Relaxed structures: Li2MnSnSe4

One point defect at a time was put into Li2MnSnSe4: Se vacancy; Sn vacancy; Se interstitial. The perfect cell has 32 atoms. Its lattice was held, and the atoms relaxed.

A neutral Se vacancy in Li2MnSnSe4 (I-4), 32-atom cell, spin-polarized, relaxed in r2SCAN:
31
Lattice="-5.9564 -5.9564 0 -5.9564 5.9564 0 0 5.9564 -11.5154" pbc="T T T"
Li -5.899 6.074 -11.493
Se -7.415 1.492 -10.109
Se -10.405 4.489 -10.137
Se -4.455 4.463 -10.068
Se -7.424 7.57 -10.066
Li -8.891 5.984 -8.659
Sn -5.932 2.961 -8.645
Li -2.901 5.928 -8.576
Sn -5.876 8.984 -8.627
Se -7.406 4.454 -7.17
Se -4.47 7.438 -7.158
Se -4.396 1.55 -7.14
Se -1.247 4.543 -7.042
Li -8.721 2.761 -5.901
Li -2.875 3.066 -5.757
Mn -5.983 5.987 -5.712
Mn -5.755 0.086 -5.613
Se -1.611 1.417 -4.389
Se -7.373 1.442 -4.259
Se -4.445 4.492 -4.349
Sn -3.469 -0.099 -3.262
Sn -8.92 -0.05 -2.858
Li -6.013 3.102 -2.754
Li -6.351 -3.433 -2.579
Se -7.727 4.61 -1.619
Se -4.463 1.554 -1.463
Se -7.402 -1.458 -1.376
Se -10.359 1.441 -1.381
Mn -2.94 -2.891 -0.055
Li -6.061 5.864 -0.111
Mn -2.98 2.95 -0.03

A neutral Se vacancy in Li2MnSnSe4 (I-4), 32-atom cell, spin-polarized, relaxed in PBEsol:
31
Lattice="-5.9015 -5.9015 0 -5.9015 5.9015 0 0 5.9015 -11.3747" pbc="T T T"
Li -5.833 6.045 -11.343
Se -10.269 4.452 -10.051
Se -7.378 1.461 -10.029
Se -4.394 4.417 -9.97
Se -7.385 7.53 -9.973
Li -8.797 5.934 -8.559
Sn -5.883 2.914 -8.539
Li -2.854 5.848 -8.465
Sn -5.8 8.903 -8.519
Se -7.343 4.43 -7.058
Se -4.426 7.315 -7.053
Se -4.336 1.514 -7.017
Se -1.179 4.554 -6.917
Li -8.66 2.737 -5.806
Li -2.829 3.075 -5.714
Mn -5.929 5.913 -5.648
Mn -5.649 0.088 -5.495
Se -1.585 1.398 -4.381
Se -4.431 4.443 -4.321
Se -7.264 1.422 -4.215
Sn -3.504 -0.045 -3.279
Sn -8.832 -0.062 -2.815
Li -5.988 3.107 -2.719
Li -6.33 -3.467 -2.498
Se -7.742 4.565 -1.627
Se -4.417 1.603 -1.44
Se -7.308 -1.464 -1.322
Se -10.261 1.418 -1.307
Mn -2.931 -2.86 -0.064
Li -6.032 5.757 -0.126
Mn -2.931 2.934 -0.032

A neutral Sn vacancy in Li2MnSnSe4 (I-4), 32-atom cell, spin-polarized, relaxed in r2SCAN:
31
Lattice="-5.9564 -5.9564 0 -5.9564 5.9564 0 0 5.9564 -11.5154" pbc="T T T"
Li -5.955 0.061 -11.468
Mn -8.869 2.987 -11.45
Mn -3.043 2.97 -11.45
Li -5.958 5.895 -11.468
Se -7.052 2.014 -10.271
Se -4.861 3.943 -10.271
Se -10.4 4.478 -10.041
Se -7.47 7.435 -10.041
Li -2.978 5.956 -8.864
Sn -5.956 8.935 -8.636
Li -8.935 5.956 -8.409
Se -1.5 4.492 -7.232
Se -4.457 7.421 -7.232
Se -4.994 1.882 -7.003
Se -6.919 4.074 -7.003
Mn -5.965 0.066 -5.823
Li -8.873 2.978 -5.805
Li -3.04 2.978 -5.805
Mn -5.947 5.89 -5.823
Se -4.46 -1.421 -4.417
Se -1.496 1.421 -4.417
Se -7.443 1.459 -4.337
Se -4.47 4.498 -4.337
Li -5.956 -2.978 -2.922
Sn -8.935 0 -2.878
Sn -2.978 0 -2.879
Li -5.956 2.978 -2.835
Se -7.476 -1.493 -1.42
Se -10.393 1.493 -1.42
Se -4.4 1.482 -1.341
Se -7.513 4.475 -1.341

A neutral Sn vacancy in Li2MnSnSe4 (I-4), 32-atom cell, spin-polarized, relaxed in PBEsol:
31
Lattice="-5.9015 -5.9015 0 -5.9015 5.9015 0 0 5.9015 -11.3747" pbc="T T T"
Li -5.916 0.084 -11.306
Mn -3.01 2.946 -11.297
Mn -8.793 2.956 -11.297
Li -5.887 5.817 -11.306
Se -7.018 2.056 -10.147
Se -4.785 3.845 -10.147
Se -10.261 4.44 -9.935
Se -7.444 7.363 -9.935
Li -2.951 5.901 -8.836
Sn -5.901 8.852 -8.531
Li -8.852 5.901 -8.227
Se -1.49 4.492 -7.127
Se -4.412 7.311 -7.127
Se -5.009 1.833 -6.914
Se -6.794 4.069 -6.914
Mn -5.907 0.057 -5.764
Li -3.036 2.937 -5.756
Li -8.767 2.965 -5.756
Mn -5.896 5.844 -5.764
Se -4.449 -1.399 -4.413
Se -1.452 1.399 -4.413
Se -7.326 1.435 -4.33
Se -4.477 4.466 -4.33
Li -5.901 -2.951 -2.896
Sn -8.852 0 -2.844
Sn -2.951 0 -2.844
Li -5.901 2.951 -2.791
Se -7.416 -1.526 -1.358
Se -10.288 1.526 -1.358
Se -4.349 1.499 -1.274
Se -7.454 4.402 -1.274

A neutral Se interstitial in Li2MnSnSe4 (I-4), 32-atom cell, spin-polarized, relaxed in r2SCAN:
33
Lattice="-5.9564 -5.9564 0 -5.9564 5.9564 0 0 5.9564 -11.5154" pbc="T T T"
Li -5.932 6.027 -11.478
Mn -8.861 8.954 -11.462
Mn -8.942 3.109 -11.355
Li -11.805 5.963 -11.348
Se -4.482 4.463 -10.194
Se -7.4 1.557 -10.131
Se -7.417 7.456 -10.068
Se -10.419 4.498 -9.904
Li -2.986 5.966 -8.794
Sn -5.92 3.022 -8.663
Sn -5.986 8.923 -8.567
Li -8.895 6.012 -8.512
Se -1.642 4.44 -7.275
Se -4.503 7.323 -7.262
Se -4.557 1.525 -7.146
Se -7.392 4.421 -7.143
Mn -6.102 -0.061 -5.81
Li -9.024 2.868 -5.783
Li -2.94 2.92 -5.68
Mn -5.963 5.965 -5.695
Se -3.425 -0.429 -4.775
Se -5.118 -2.066 -4.556
Se -7.445 1.496 -4.308
Se -4.416 4.498 -4.317
Se -1.155 1.73 -4.159
Sn -8.913 0.024 -2.852
Li -5.904 2.999 -2.885
Sn -2.584 0.349 -2.535
Li -5.859 -2.885 -2.392
Se -7.493 -1.379 -1.277
Se -10.318 1.44 -1.273
Se -4.392 1.588 -1.286
Se -7.307 4.498 -1.27

A neutral Se interstitial in Li2MnSnSe4 (I-4), 32-atom cell, spin-polarized, relaxed in PBEsol:
33
Lattice="-5.9015 -5.9015 0 -5.9015 5.9015 0 0 5.9015 -11.3747" pbc="T T T"
Li -5.902 5.987 -11.327
Mn -8.793 8.871 -11.345
Mn -8.906 3.051 -11.229
Li -11.718 5.84 -11.223
Se -7.358 1.536 -10.074
Se -4.413 4.427 -10.107
Se -7.396 7.418 -9.951
Se -10.273 4.462 -9.781
Li -2.921 5.894 -8.689
Sn -5.894 3.007 -8.575
Li -8.816 5.987 -8.377
Sn -5.918 8.849 -8.447
Se -4.475 7.186 -7.16
Se -1.532 4.489 -7.102
Se -4.527 1.519 -7.025
Se -7.365 4.392 -7.013
Mn -5.864 -0.125 -5.653
Li -8.92 2.772 -5.722
Li -2.914 2.945 -5.643
Mn -5.968 5.936 -5.632
Se -3.402 -0.362 -4.797
Se -5.017 -2.149 -4.435
Se -7.304 1.41 -4.316
Se -4.437 4.477 -4.327
Se -1.106 1.807 -4.183
Li -5.881 2.98 -2.895
Sn -8.84 0.012 -2.844
Sn -2.551 0.409 -2.503
Li -5.799 -2.837 -2.245
Se -4.418 1.622 -1.273
Se -7.277 4.396 -1.27
Se -7.471 -1.386 -1.211
Se -10.223 1.404 -1.214
